Relaxed point defects in Sn3CdO7 (P-1)

Each is one defect in a periodic cell, named by the atoms that it adds and removes. Nearby atoms may have rearranged, and its site needn't be the most stable one. Unless it was free, the lattice is the bulk crystal's, which may come from another functional.

One O vacancy (Cd8O55Sn24, charge +2), loosely relaxed in r2SCAN:
87
Lattice="-6.6742 4.2315 -6.5223 7.7766 -2.6458 -6.3904 -1.932 -9.8466 -6.5138" pbc="T T T"
O -0.83 -7.848 -16.879
Sn 0.624 -8.374 -15.61
O -2.61 -5.974 -15.535
Cd -0.794 -4.935 -15.47
O -5.162 -6.449 -15.048
O 0.856 -6.383 -15.035
O 2.52 -8.457 -14.584
O 0.229 -1.382 -14.643
O -0.529 -8.892 -13.995
Sn 3.722 -9.982 -13.758
Sn -3.477 -6.599 -13.811
Sn 2.518 -6.531 -13.785
Sn 1.344 -2.98 -13.777
O -0.485 -3.816 -13.606
O 4.959 -11.525 -13.153
O -3.484 -4.604 -13.089
O 2.497 -4.517 -13.052
O -1.664 -6.481 -12.813
O -1.138 -0.004 -12.466
O -4.698 -7.215 -12.329
O 1.336 -7.053 -12.272
Sn -7.731 -4.553 -12.193
Sn -0.43 -7.973 -12.086
Sn -1.648 -4.484 -12.112
Sn -2.873 -0.969 -12.043
O 3.836 -9.107 -11.85
O -4.619 -2.175 -11.932
O 1.469 -2.088 -11.88
O 0.729 -9.586 -11.287
O -1.653 -2.528 -11.288
O -6.06 -4.707 -10.937
O 0.051 -4.638 -10.894
Cd -4.35 -6.03 -10.507
Cd -0.693 0.904 -10.505
Cd 1.756 -6.007 -10.388
O -2.503 -5.07 -10.377
O 3.713 -5.085 -10.368
Sn -5.803 -2.731 -10.351
Sn 2.618 -9.666 -10.271
Sn 0.256 -2.658 -10.299
O -0.682 -7.376 -10.13
O 5.551 -7.171 -10.094
O -2.991 -0.318 -10.098
O 3.002 -0.253 -10.097
O -3.889 -7.912 -9.334
O 2.233 -7.923 -9.271
O -6.219 -1.042 -9.303
O -0.194 -0.942 -9.293
Sn -1.067 -5.649 -9.127
O -4.344 -3.248 -9.088
O 1.737 -3.245 -9.076
Sn -3.438 1.415 -9.117
Cd -0.174 -9.278 -9.014
Sn 4.935 -5.678 -8.905
Cd -2.507 -2.214 -8.945
Cd 3.509 -2.129 -8.922
O 5.259 -3.622 -8.772
O -0.826 -3.643 -8.596
O 0.821 -5.729 -8.108
O -1.552 1.279 -8.103
O -2.298 -6.146 -7.541
O -4.623 0.813 -7.518
O 3.695 -6.114 -7.425
Sn 6.842 -3.648 -7.352
Sn -0.311 -0.262 -7.362
Sn 1.961 -7.347 -7.304
Sn 0.824 -3.764 -7.323
O 0.184 -8.244 -7.13
O 3.95 -1.176 -7.029
O -1.965 -1.367 -6.911
O 0.91 -1.759 -6.65
O -3.455 -3.749 -6.381
O -5.814 3.291 -6.441
O 2.6 -3.699 -6.262
O -0.494 -4.201 -5.868
Sn -2.208 -5.239 -5.661
Sn -3.508 -1.742 -5.75
Sn -4.602 1.814 -5.663
Sn 2.671 -1.695 -5.574
O -0.261 0.654 -5.465
O -1.033 -6.826 -4.85
O -3.316 0.124 -4.856
O 4.325 -1.829 -4.302
Cd 0.008 -3.435 -3.926
Sn -1.483 0.369 -3.897
O 1.761 -2.293 -3.846
O -0.082 -0.456 -2.757

One Cd vacancy (Cd7O56Sn24, charge -2), loosely relaxed in r2SCAN:
87
Lattice="-6.6742 4.2315 -6.5223 7.7766 -2.6458 -6.3904 -1.932 -9.8466 -6.5138" pbc="T T T"
O -0.778 -7.852 -16.844
Sn 0.67 -8.362 -15.572
O -2.602 -5.983 -15.565
Cd -0.773 -4.918 -15.447
O -5.17 -6.445 -15.102
O 0.871 -6.395 -15.001
O 2.579 -8.445 -14.577
O 0.177 -1.401 -14.486
O -0.566 -8.876 -14
Sn -3.507 -6.585 -13.854
Sn 1.377 -2.977 -13.856
Sn 3.748 -10.04 -13.771
Sn 2.552 -6.476 -13.775
O -0.377 -3.943 -13.534
O -3.441 -4.583 -13.148
O 2.604 -4.484 -13.067
O 4.975 -11.536 -13.037
O -1.705 -6.496 -12.809
O -4.752 -7.135 -12.387
O 1.307 -7.052 -12.31
O -1.068 0.015 -12.304
Sn -7.661 -4.581 -12.167
Sn -0.47 -7.986 -12.087
Sn -1.645 -4.493 -12.108
Sn -2.828 -0.941 -12.143
O -4.556 -2.174 -11.967
O 3.837 -9.121 -11.89
O 1.459 -2.098 -11.882
O 0.702 -9.564 -11.294
O -1.653 -2.538 -11.304
O -5.999 -4.696 -10.903
O 0.023 -4.633 -10.841
Cd -4.336 -6.171 -10.475
Cd 1.737 -6.044 -10.411
O -2.53 -5.098 -10.387
Sn -5.794 -2.663 -10.389
Cd -0.702 0.999 -10.395
Sn 2.633 -9.668 -10.32
O 3.556 -5.015 -10.294
Sn 0.251 -2.633 -10.297
O -3.002 -0.293 -10.178
O 5.219 -7.361 -10.07
O -0.654 -7.323 -10.144
O 3.037 -0.236 -10.055
O -3.866 -8.065 -9.335
O 2.148 -7.979 -9.295
O -6.321 -1.062 -9.336
O -0.197 -0.914 -9.294
Sn -3.557 1.416 -9.187
Sn -1.074 -5.617 -9.113
Sn 5.133 -5.579 -9.15
O -4.35 -3.241 -9.121
Cd -0.134 -9.204 -9.001
O 1.675 -3.178 -9.021
Cd -2.543 -2.166 -9.021
Cd 3.511 -2.158 -8.889
O -0.876 -3.621 -8.573
O 5.217 -3.567 -8.516
O 0.837 -5.713 -8.145
O -1.579 1.318 -8.146
O -2.281 -6.176 -7.542
O 3.804 -6.096 -7.517
O -4.648 0.858 -7.534
Sn 2.047 -7.284 -7.358
Sn 0.777 -3.75 -7.26
Sn -0.38 -0.252 -7.34
Sn 6.866 -3.69 -7.239
O 0.273 -8.226 -7.087
O -2.148 -1.181 -7.117
O 3.89 -1.104 -7.009
O 0.873 -1.729 -6.69
O -3.421 -3.76 -6.37
O 2.643 -3.671 -6.356
O -5.776 3.27 -6.347
O -0.405 -4.366 -5.83
Sn -2.153 -5.229 -5.611
Sn -3.367 -1.769 -5.641
Sn 2.596 -1.702 -5.559
Sn -4.577 1.751 -5.622
O -0.29 0.65 -5.428
O -1.026 -6.88 -4.84
O -3.399 0.191 -4.83
O -1.694 -1.908 -4.43
O 4.319 -1.799 -4.348
O 1.677 -2.336 -3.908
Sn -1.466 0.044 -3.834
O -0.023 -0.378 -2.534

One Cd vacancy (Cd7O56Sn24, charge -1, atomic moments summing to 0.8 μB), loosely relaxed in r2SCAN:
87
Lattice="-6.6742 4.2315 -6.5223 7.7766 -2.6458 -6.3904 -1.932 -9.8466 -6.5138" pbc="T T T"
O -0.771 -7.859 -16.839
Sn 0.686 -8.37 -15.568
O -2.638 -5.989 -15.588
Cd -0.781 -4.945 -15.444
O -5.223 -6.449 -15.107
O 0.864 -6.413 -14.974
O 2.603 -8.455 -14.586
O 0.18 -1.416 -14.478
O -0.554 -8.892 -13.998
Sn -3.521 -6.554 -13.856
Sn 3.787 -10.042 -13.799
Sn 2.553 -6.491 -13.769
Sn 1.373 -2.996 -13.845
O -0.393 -3.942 -13.536
O -3.44 -4.561 -13.164
O 5.021 -11.55 -13.091
O 2.593 -4.498 -13.048
O -1.715 -6.481 -12.821
O -4.753 -7.133 -12.4
O 1.324 -7.098 -12.289
O -1.077 0.045 -12.314
Sn -7.648 -4.583 -12.153
Sn -0.486 -7.972 -12.102
Sn -1.654 -4.477 -12.105
Sn -2.821 -0.934 -12.14
O -4.547 -2.158 -11.96
O 3.831 -9.16 -11.897
O 1.462 -2.101 -11.876
O 0.651 -9.606 -11.284
O -1.657 -2.515 -11.293
O -5.991 -4.695 -10.888
O 0.019 -4.616 -10.838
Cd -4.326 -6.19 -10.481
Cd 1.741 -6.021 -10.421
O -2.541 -5.075 -10.388
Sn -5.791 -2.657 -10.385
Cd -0.701 1.025 -10.412
Sn 2.603 -9.653 -10.335
O 3.564 -4.995 -10.277
Sn 0.253 -2.619 -10.288
O -0.67 -7.303 -10.163
O -3.081 -0.261 -10.172
O 5.2 -7.379 -10.062
O 3.065 -0.243 -10.05
O -3.784 -8.084 -9.35
O 2.11 -7.977 -9.297
O -6.331 -1.062 -9.332
O -0.228 -0.899 -9.3
Sn 5.149 -5.589 -9.156
Sn -1.08 -5.599 -9.122
O -4.356 -3.229 -9.107
Sn -3.507 1.415 -9.121
Cd -0.16 -9.114 -8.963
O 1.669 -3.154 -8.99
Cd -2.551 -2.16 -9.025
Cd 3.541 -2.197 -8.936
O -0.882 -3.609 -8.563
O 5.273 -3.559 -8.527
O -1.57 1.338 -8.153
O 0.834 -5.699 -8.148
O -2.263 -6.171 -7.539
O 3.799 -6.058 -7.52
O -4.654 0.858 -7.537
Sn 2.052 -7.254 -7.356
Sn -0.382 -0.243 -7.345
Sn 0.755 -3.75 -7.249
Sn 6.907 -3.713 -7.246
O 0.291 -8.205 -7.056
O -2.157 -1.162 -7.125
O 3.932 -1.121 -7.055
O 0.861 -1.723 -6.666
O -3.422 -3.768 -6.356
O 2.605 -3.648 -6.276
O -5.759 3.266 -6.338
O -0.403 -4.365 -5.805
Sn -2.153 -5.237 -5.599
Sn -3.367 -1.773 -5.642
Sn 2.622 -1.661 -5.639
Sn -4.57 1.741 -5.615
O -0.29 0.653 -5.439
O -1.028 -6.885 -4.829
O -3.378 0.189 -4.833
O -1.686 -1.931 -4.443
O 4.23 -1.82 -4.332
O 1.578 -2.424 -3.909
Sn -1.431 0.019 -3.843
O 0.075 -0.511 -2.605

One Sn vacancy (Cd8O56Sn23, charge -4), loosely relaxed in r2SCAN:
87
Lattice="-6.6742 4.2315 -6.5223 7.7766 -2.6458 -6.3904 -1.932 -9.8466 -6.5138" pbc="T T T"
O -0.936 -7.811 -16.807
Cd -0.355 -4.99 -15.666
Sn 0.581 -8.404 -15.609
O -2.532 -5.803 -15.495
O -5.137 -6.425 -15.066
O 0.614 -6.633 -14.642
O 0.239 -1.328 -14.566
O 2.463 -8.574 -14.546
O -0.557 -9.026 -13.963
Sn 3.712 -10.044 -13.827
Sn -3.451 -6.535 -13.822
Sn 2.469 -6.506 -13.832
Sn 1.4 -2.966 -13.747
O -0.407 -3.889 -13.632
O 4.973 -11.506 -13.098
O -3.431 -4.572 -13.093
O 2.595 -4.503 -13.005
O -1.665 -6.506 -12.797
O -1.106 0.014 -12.4
O -4.681 -7.083 -12.312
O 1.422 -7.135 -12.196
Sn -1.582 -4.477 -12.179
Sn -2.851 -0.954 -12.158
Sn -0.406 -7.98 -12.142
Sn -7.677 -4.5 -12.08
O -4.486 -2.073 -12.061
O 3.722 -9.114 -11.928
O 1.457 -2.062 -11.87
O 0.701 -9.597 -11.266
O -1.617 -2.517 -11.322
O 0.09 -4.606 -10.895
O -6.207 -4.952 -10.823
O -2.425 -5.093 -10.475
Cd -0.726 0.9 -10.461
Cd 1.772 -6.024 -10.386
Cd -4.35 -5.838 -10.392
Sn 2.672 -9.645 -10.263
O 3.574 -4.949 -10.291
Sn 0.227 -2.617 -10.292
O -0.643 -7.328 -10.172
O -2.924 -0.24 -10.162
O 5.455 -7.241 -10.105
O 2.835 -0.369 -10.032
O -3.894 -7.996 -9.409
O -0.166 -0.914 -9.275
O 2.131 -7.955 -9.238
Sn -1.063 -5.613 -9.154
O -6.152 -1.007 -9.17
Sn 5.073 -5.539 -9.098
O -4.312 -3.611 -9.085
Cd -2.793 -2.242 -9.116
Sn -3.447 1.43 -9.105
Cd -0.114 -9.146 -8.964
O 1.684 -3.18 -9.043
Cd 3.521 -2.166 -8.936
O -0.879 -3.601 -8.622
O 5.245 -3.51 -8.56
O 0.813 -5.706 -8.163
O -1.536 1.349 -8.105
O -2.346 -6.138 -7.634
O 3.835 -6.068 -7.582
O -4.596 0.932 -7.485
Sn 2.032 -7.278 -7.264
Sn 0.791 -3.764 -7.329
Sn 6.894 -3.629 -7.271
Sn -0.394 -0.289 -7.334
O -2.173 -1.226 -7.195
O 0.27 -8.233 -7.044
O 3.928 -1.222 -7.009
O 0.824 -1.787 -6.595
O -3.48 -3.77 -6.293
O 2.606 -3.638 -6.325
O -5.8 3.308 -6.34
O -0.517 -4.305 -5.952
Sn -2.278 -5.273 -5.682
Sn -3.351 -1.786 -5.669
Sn 2.635 -1.679 -5.563
Sn -4.537 1.845 -5.59
O -0.279 0.646 -5.445
O -1.309 -6.851 -4.968
O -3.359 0.191 -4.88
O -1.635 -1.892 -4.437
O 4.319 -1.791 -4.293
Cd 0.051 -3.633 -3.983
O 1.75 -2.331 -3.853
Sn -1.468 0.126 -3.867
O 0.003 -0.353 -2.599

One Sn vacancy (Cd8O56Sn23, charge -3, atomic moments summing to 0.9 μB), loosely relaxed in r2SCAN:
87
Lattice="-6.6742 4.2315 -6.5223 7.7766 -2.6458 -6.3904 -1.932 -9.8466 -6.5138" pbc="T T T"
O -0.879 -7.816 -16.786
Cd -0.408 -5.059 -15.651
Sn 0.641 -8.414 -15.596
O -2.554 -5.794 -15.521
O -5.152 -6.432 -15.093
O 2.625 -8.428 -14.604
O 0.588 -6.667 -14.575
O 0.292 -1.376 -14.588
O -0.543 -9.023 -13.961
Sn -3.462 -6.537 -13.861
Sn 3.744 -10.031 -13.82
Sn 2.417 -6.477 -13.745
Sn 1.387 -3.004 -13.71
O -0.423 -3.921 -13.608
O 4.992 -11.514 -13.086
O -3.47 -4.581 -13.093
O 2.544 -4.514 -12.875
O -1.729 -6.49 -12.734
O -4.693 -7.172 -12.394
O -1.061 -0.005 -12.397
Sn -2.833 -0.929 -12.172
Sn -0.437 -7.978 -12.139
O 1.408 -7.156 -12.131
Sn -7.629 -4.511 -12.057
Sn -1.654 -4.454 -12.15
O -4.49 -2.023 -12.087
O 3.728 -9.083 -11.929
O 1.439 -2.061 -11.861
O 0.667 -9.595 -11.25
O -1.625 -2.503 -11.319
O 0.009 -4.619 -10.876
O -6.124 -4.949 -10.793
Cd -4.321 -6.081 -10.523
Cd -0.706 0.943 -10.474
Cd 1.745 -5.972 -10.355
O -2.567 -4.922 -10.363
Sn 2.639 -9.626 -10.285
O 3.62 -5.046 -10.313
Sn 0.222 -2.608 -10.288
O -0.736 -7.31 -10.177
O -2.914 -0.244 -10.176
O 5.55 -7.251 -10.113
O 2.912 -0.373 -10.022
O -3.876 -8.038 -9.392
O -0.151 -0.9 -9.291
O 2.106 -7.943 -9.242
Sn -1.102 -5.588 -9.169
Sn 5.108 -5.568 -9.092
O 1.692 -3.222 -9.08
O -4.701 -2.989 -9.072
Cd -2.717 -2.267 -9.128
O -6.122 -1.155 -9.118
Sn -3.45 1.417 -9.117
Cd -0.129 -9.109 -8.958
Cd 3.531 -2.198 -8.903
O -0.883 -3.575 -8.612
O 5.265 -3.545 -8.549
O 0.789 -5.7 -8.176
O -1.521 1.352 -8.145
O -2.316 -6.149 -7.623
O 3.861 -6.089 -7.58
O -4.611 0.877 -7.498
Sn -0.387 -0.283 -7.351
Sn 2.026 -7.261 -7.271
Sn 0.81 -3.765 -7.335
Sn 6.93 -3.645 -7.269
O -2.178 -1.215 -7.205
O 0.283 -8.236 -7.033
O 3.894 -1.097 -7.041
O 0.834 -1.787 -6.625
O -3.447 -3.766 -6.42
O 2.659 -3.605 -6.386
O -5.775 3.295 -6.324
O -0.494 -4.311 -5.956
Sn -2.253 -5.281 -5.689
Sn -3.327 -1.797 -5.667
Sn 2.629 -1.662 -5.579
Sn -4.553 1.793 -5.598
O -0.291 0.637 -5.454
O -1.295 -6.863 -4.954
O -3.368 0.16 -4.855
O -1.614 -1.917 -4.445
O 4.315 -1.775 -4.329
Cd 0.089 -3.73 -3.967
O 1.749 -2.387 -3.884
Sn -1.452 0.08 -3.865
O 0.027 -0.382 -2.6

One interstitial O atom (Cd8O57Sn24, charge -2), loosely relaxed in r2SCAN:
89
Lattice="-6.6742 4.2315 -6.5223 7.7766 -2.6458 -6.3904 -1.932 -9.8466 -6.5138" pbc="T T T"
O -0.805 -7.788 -16.782
Sn 0.694 -8.382 -15.571
O -2.778 -5.761 -15.549
Cd -0.78 -5.086 -15.467
O 0.952 -6.419 -15.019
O -5.373 -6.561 -14.844
O 0.232 -1.48 -14.556
O 2.582 -8.541 -14.505
O -0.541 -8.894 -14.001
Sn -3.605 -6.504 -13.858
Sn 3.848 -10.143 -13.794
Sn 1.407 -3.094 -13.741
Sn 2.625 -6.642 -13.578
O -0.413 -3.96 -13.588
O 5.129 -11.657 -13.268
O -3.504 -4.539 -13.064
O 2.622 -4.574 -12.981
O -1.809 -6.477 -12.842
O 0.93 -6.731 -12.442
O -4.668 -7.237 -12.303
O -1.056 0.001 -12.334
Sn -0.564 -7.953 -12.09
Sn -7.719 -4.538 -12.125
Sn -1.642 -4.505 -12.113
Sn -2.82 -0.951 -12.068
O -4.562 -2.158 -11.891
O 1.466 -2.133 -11.857
O 4.377 -9.787 -11.812
O 3.198 -7.711 -11.727
O 0.719 -9.507 -11.363
O -7.578 -2.614 -11.281
O -1.647 -2.539 -11.297
O -5.999 -4.793 -10.907
O 0.029 -4.614 -10.827
Sn 2.745 -9.39 -10.569
Cd 1.733 -6.129 -10.482
Cd -0.723 1.061 -10.45
Cd -4.296 -6.181 -10.444
O -2.518 -5.069 -10.38
O 3.562 -5.054 -10.311
Sn -5.741 -2.797 -10.286
Sn 0.247 -2.623 -10.27
O -0.756 -7.345 -10.12
O -2.963 -0.281 -10.116
O 5.506 -7.291 -10.024
O 3.031 -0.272 -10.028
O -3.842 -8.105 -9.355
O -6.109 -1.054 -9.282
O -0.162 -0.878 -9.315
O 2 -7.987 -9.211
Sn -1.06 -5.598 -9.119
Sn -3.47 1.421 -9.09
Cd -0.101 -9.21 -8.993
Sn 4.994 -5.592 -9.038
O -4.324 -3.364 -9.015
O 1.706 -3.149 -9.004
Cd -2.576 -2.205 -8.917
Cd 3.556 -2.165 -8.894
O -0.839 -3.586 -8.576
O 5.256 -3.607 -8.503
O -1.495 1.39 -8.18
O 0.834 -5.687 -8.122
O -2.302 -6.144 -7.574
O 3.756 -6.093 -7.461
O -4.648 0.788 -7.495
Sn -0.341 -0.22 -7.375
Sn 1.972 -7.276 -7.288
Sn 6.958 -3.784 -7.266
Sn 0.802 -3.748 -7.283
O -2.141 -1.039 -7.112
O 0.202 -8.199 -7.05
O 3.992 -1.194 -6.982
O -3.11 -3.578 -6.612
O 0.871 -1.743 -6.613
O 2.625 -3.677 -6.275
O -5.781 3.225 -6.251
O -0.459 -4.4 -5.882
Sn -2.332 -5.253 -5.622
Sn -3.316 -1.772 -5.649
Sn -4.54 1.738 -5.606
Sn 2.665 -1.66 -5.548
O -0.283 0.624 -5.433
O -3.378 0.143 -4.782
O -1.653 -1.94 -4.408
O 4.275 -1.672 -4.233
Cd -0.025 -3.487 -3.962
O 1.762 -2.361 -3.881
Sn -1.431 0.036 -3.832
O 0.054 -0.538 -2.631

One interstitial O atom (Cd8O57Sn24, charge -1, atomic moments summing to 0.9 μB), loosely relaxed in r2SCAN:
89
Lattice="-6.6742 4.2315 -6.5223 7.7766 -2.6458 -6.3904 -1.932 -9.8466 -6.5138" pbc="T T T"
O -0.78 -7.796 -16.789
Sn 0.698 -8.393 -15.565
O -2.723 -5.831 -15.561
Cd -0.772 -5.049 -15.47
O -5.281 -6.498 -14.975
O 0.955 -6.415 -15.031
O 2.613 -8.509 -14.565
O 0.223 -1.469 -14.557
O -0.544 -8.899 -13.992
Sn -3.575 -6.517 -13.857
Sn 3.845 -10.085 -13.785
Sn 1.408 -3.087 -13.753
Sn 2.603 -6.616 -13.638
O -0.398 -3.97 -13.576
O 5.062 -11.612 -13.135
O -3.48 -4.551 -13.074
O 2.638 -4.577 -13.004
O -1.804 -6.495 -12.809
O 0.894 -6.691 -12.46
O -4.713 -7.208 -12.347
O -1.039 -0.013 -12.311
Sn -0.573 -7.985 -12.074
Sn -7.664 -4.592 -12.129
Sn -1.638 -4.508 -12.107
Sn -2.809 -0.947 -12.072
O -4.547 -2.161 -11.887
O 1.471 -2.133 -11.873
O 4.254 -9.473 -11.821
O 2.673 -7.83 -11.818
O 0.623 -9.554 -11.295
O -7.57 -2.639 -11.313
O -1.638 -2.54 -11.293
O -5.971 -4.784 -10.898
O 0.034 -4.606 -10.823
Sn 2.65 -9.472 -10.457
Cd -4.277 -6.202 -10.474
Cd 1.706 -6.112 -10.446
O -2.515 -5.064 -10.37
Cd -0.7 1.053 -10.431
O 3.552 -5.081 -10.31
Sn -5.721 -2.789 -10.292
Sn 0.258 -2.615 -10.282
O -0.709 -7.334 -10.12
O 5.456 -7.312 -10.063
O -2.961 -0.272 -10.128
O 3.027 -0.27 -10.047
O -3.832 -8.101 -9.337
O -6.154 -1.058 -9.298
O -0.167 -0.886 -9.307
O 2.051 -7.972 -9.189
Sn -1.041 -5.589 -9.128
Sn -3.457 1.423 -9.096
Cd -0.141 -9.199 -8.967
Sn 4.993 -5.608 -9.041
O -4.3 -3.321 -9.008
O 1.731 -3.145 -9.039
Cd -2.538 -2.189 -8.97
Cd 3.566 -2.135 -8.882
O -0.823 -3.593 -8.552
O 5.232 -3.608 -8.497
O -1.516 1.36 -8.158
O 0.852 -5.691 -8.11
O -2.227 -6.174 -7.571
O 3.771 -6.098 -7.453
O -4.645 0.801 -7.515
Sn -0.351 -0.246 -7.364
Sn 1.996 -7.28 -7.276
Sn 0.86 -3.742 -7.313
Sn 6.921 -3.753 -7.249
O -2.125 -1.14 -7.099
O 0.229 -8.213 -7.049
O 3.974 -1.111 -6.992
O 0.885 -1.749 -6.626
O -3.21 -3.739 -6.448
O 2.669 -3.662 -6.3
O -5.772 3.229 -6.294
O -0.34 -4.364 -5.85
Sn -2.102 -5.294 -5.64
Sn -3.322 -1.812 -5.638
Sn 2.669 -1.659 -5.566
Sn -4.55 1.722 -5.613
O -0.316 0.617 -5.432
O -3.377 0.131 -4.799
O -1.662 -1.954 -4.389
O 4.314 -1.69 -4.296
Cd -0.003 -3.425 -3.915
O 1.79 -2.344 -3.882
Sn -1.457 0.032 -3.826
O 0.02 -0.51 -2.596

One interstitial Cd atom (Cd9O56Sn24, charge +2), loosely relaxed in r2SCAN:
89
Lattice="-6.6742 4.2315 -6.5223 7.7766 -2.6458 -6.3904 -1.932 -9.8466 -6.5138" pbc="T T T"
O -0.722 -7.815 -16.741
Cd -0.677 -5.701 -15.718
Sn 0.772 -8.501 -15.524
O -2.713 -5.889 -15.538
O -5.185 -6.465 -15.11
O 1.041 -6.526 -14.96
Cd -2.238 -3.746 -14.966
O 2.668 -8.512 -14.566
O 0.169 -1.432 -14.596
O -0.516 -8.92 -13.996
Sn 3.8 -10.088 -13.76
Sn -3.557 -6.617 -13.814
Sn 1.35 -3.077 -13.843
Sn 2.66 -6.566 -13.727
O -0.43 -4.097 -13.687
O -3.454 -4.543 -13.153
O 2.603 -4.545 -13.094
O 5.002 -11.579 -13.01
O -1.708 -6.514 -12.863
O -4.778 -7.155 -12.37
O 1.378 -7.149 -12.29
O -1.036 -0.039 -12.34
Sn -0.447 -7.992 -12.107
Sn -7.633 -4.647 -12.147
Sn -1.6 -4.559 -12.082
Sn -2.805 -0.953 -12.128
O -4.557 -2.158 -11.951
O 1.441 -2.147 -11.946
O 3.873 -9.155 -11.836
O -1.631 -2.573 -11.377
O 0.671 -9.617 -11.299
O -5.956 -4.724 -10.928
O 0.055 -4.642 -10.882
Cd -4.31 -6.195 -10.476
Cd -0.63 0.961 -10.453
Sn 2.523 -9.699 -10.368
Cd 1.72 -6.052 -10.43
O -2.513 -5.131 -10.397
O 3.519 -4.968 -10.374
Sn -5.666 -2.749 -10.342
Sn 0.26 -2.642 -10.336
O -0.594 -7.338 -10.153
O -2.987 -0.318 -10.184
O 5.489 -7.149 -10.126
O 3.025 -0.289 -10.102
O -6.185 -1.061 -9.378
O -3.781 -8.037 -9.336
O 2.25 -7.949 -9.253
O -0.171 -0.93 -9.314
Sn 5.033 -5.328 -9.166
Sn -3.451 1.372 -9.152
Sn -1.082 -5.647 -9.118
O -4.249 -3.312 -9.082
O 1.704 -3.19 -9.076
Cd -0.188 -9.255 -9.028
Cd -2.488 -2.174 -9.028
Cd 3.502 -2.125 -8.927
O -0.852 -3.648 -8.604
O 5.224 -3.448 -8.49
O -1.522 1.332 -8.171
O 0.812 -5.713 -8.146
O 3.733 -6.024 -7.564
O -4.664 0.816 -7.579
O -2.25 -6.21 -7.525
Sn -0.336 -0.264 -7.363
Sn 1.864 -7.246 -7.276
Sn 0.812 -3.747 -7.349
Sn 6.904 -3.71 -7.25
O 0.19 -8.273 -7.128
O -2.117 -1.161 -7.139
O 3.913 -1.092 -7.04
O 0.865 -1.775 -6.639
O -3.346 -3.768 -6.34
O 2.635 -3.701 -6.344
O -5.779 3.233 -6.325
O -0.389 -4.371 -5.888
Sn -3.365 -1.739 -5.708
Sn -4.586 1.693 -5.667
Sn -2.149 -5.289 -5.648
Sn 2.662 -1.734 -5.618
O -0.266 0.667 -5.463
O -0.956 -6.894 -4.856
O -3.372 0.185 -4.853
O -1.675 -1.847 -4.432
O 4.346 -1.842 -4.358
Cd -0.014 -3.389 -3.982
O 1.786 -2.321 -3.896
Sn -1.443 0.143 -3.876
O -0.029 -0.49 -2.602

One interstitial Sn atom (Cd8O56Sn25, charge +4), loosely relaxed in r2SCAN:
89
Lattice="-6.6742 4.2315 -6.5223 7.7766 -2.6458 -6.3904 -1.932 -9.8466 -6.5138" pbc="T T T"
O -0.859 -7.843 -16.773
Sn 0.651 -8.39 -15.572
O -2.728 -5.997 -15.593
Cd -0.87 -5.07 -15.405
O -5.315 -6.539 -15.162
O 0.872 -6.38 -14.997
O 0.28 -1.41 -14.74
O 2.54 -8.462 -14.569
O -0.56 -8.935 -13.992
Sn -3.566 -6.614 -13.87
Sn 3.773 -9.994 -13.831
Sn 2.552 -6.543 -13.753
Sn 1.392 -3.09 -13.682
O -0.434 -3.899 -13.603
O -3.502 -4.64 -13.111
O 4.905 -11.537 -13.039
O 2.633 -4.564 -13.03
O -1.708 -6.496 -12.899
O -4.752 -7.235 -12.399
O -1.104 -0.098 -12.397
O 1.345 -7.124 -12.272
Sn -0.468 -7.937 -12.159
Sn -7.779 -4.593 -12.102
Sn -1.663 -4.535 -12.131
Sn -2.836 -1.077 -12.04
O 3.779 -9.161 -11.869
O -4.612 -2.199 -11.909
O 1.431 -2.106 -11.866
O 0.693 -9.729 -11.44
O -1.653 -2.607 -11.281
O -6.088 -4.761 -10.887
O 0.02 -4.684 -10.878
Cd -4.363 -6.074 -10.575
Cd -0.682 0.866 -10.465
Cd 1.714 -6.075 -10.39
O -2.528 -5.1 -10.393
Sn 2.508 -9.724 -10.328
O 3.592 -5.097 -10.34
Sn -5.804 -2.804 -10.347
Sn 0.229 -2.704 -10.297
O -0.677 -7.394 -10.189
O -2.948 -0.384 -10.118
O 2.995 -0.236 -10.12
O 5.591 -7.191 -10.047
O -3.833 -7.888 -9.394
O 2.06 -8.032 -9.255
O -6.202 -1.019 -9.335
O -0.142 -0.985 -9.293
Sn -1.091 -5.674 -9.157
O -4.359 -3.28 -9.083
O 1.674 -3.309 -9.056
Cd 3.371 -2.128 -9.052
Sn -3.482 1.277 -9.108
Cd -2.525 -2.291 -8.972
Sn 4.892 -5.537 -8.942
Cd -0.149 -9.05 -8.809
O -0.862 -3.711 -8.515
O 5.164 -3.529 -8.548
O -1.579 1.28 -8.161
O 0.801 -5.786 -8.1
O -2.246 -6.211 -7.525
O -4.702 0.805 -7.533
O 3.76 -6.202 -7.434
Sn -0.356 -0.271 -7.407
Sn 1.987 -7.347 -7.28
Sn 0.804 -3.856 -7.312
Sn 6.819 -3.649 -7.258
O 4.009 -1.187 -7.217
O -2.062 -1.27 -7.082
O 0.204 -8.185 -6.931
O 0.936 -1.82 -6.6
O 2.67 -3.832 -6.398
O -5.841 3.283 -6.396
O -3.386 -3.826 -6.348
Sn 2.897 -1.914 -5.821
O -0.403 -4.346 -5.723
Sn -3.307 -1.851 -5.659
Sn -4.631 1.782 -5.671
Sn -2.247 -5.359 -5.638
O -0.349 0.64 -5.439
O -3.442 0.108 -4.859
O -1.083 -6.862 -4.749
O -1.506 -1.959 -4.356
Cd 0.751 -0.967 -4.375
O 4.221 -1.945 -4.326
O 1.602 -2.858 -3.944
Sn -0.266 -3.675 -3.829
Sn -1.69 0.252 -3.821
O -0.115 -0.22 -2.565
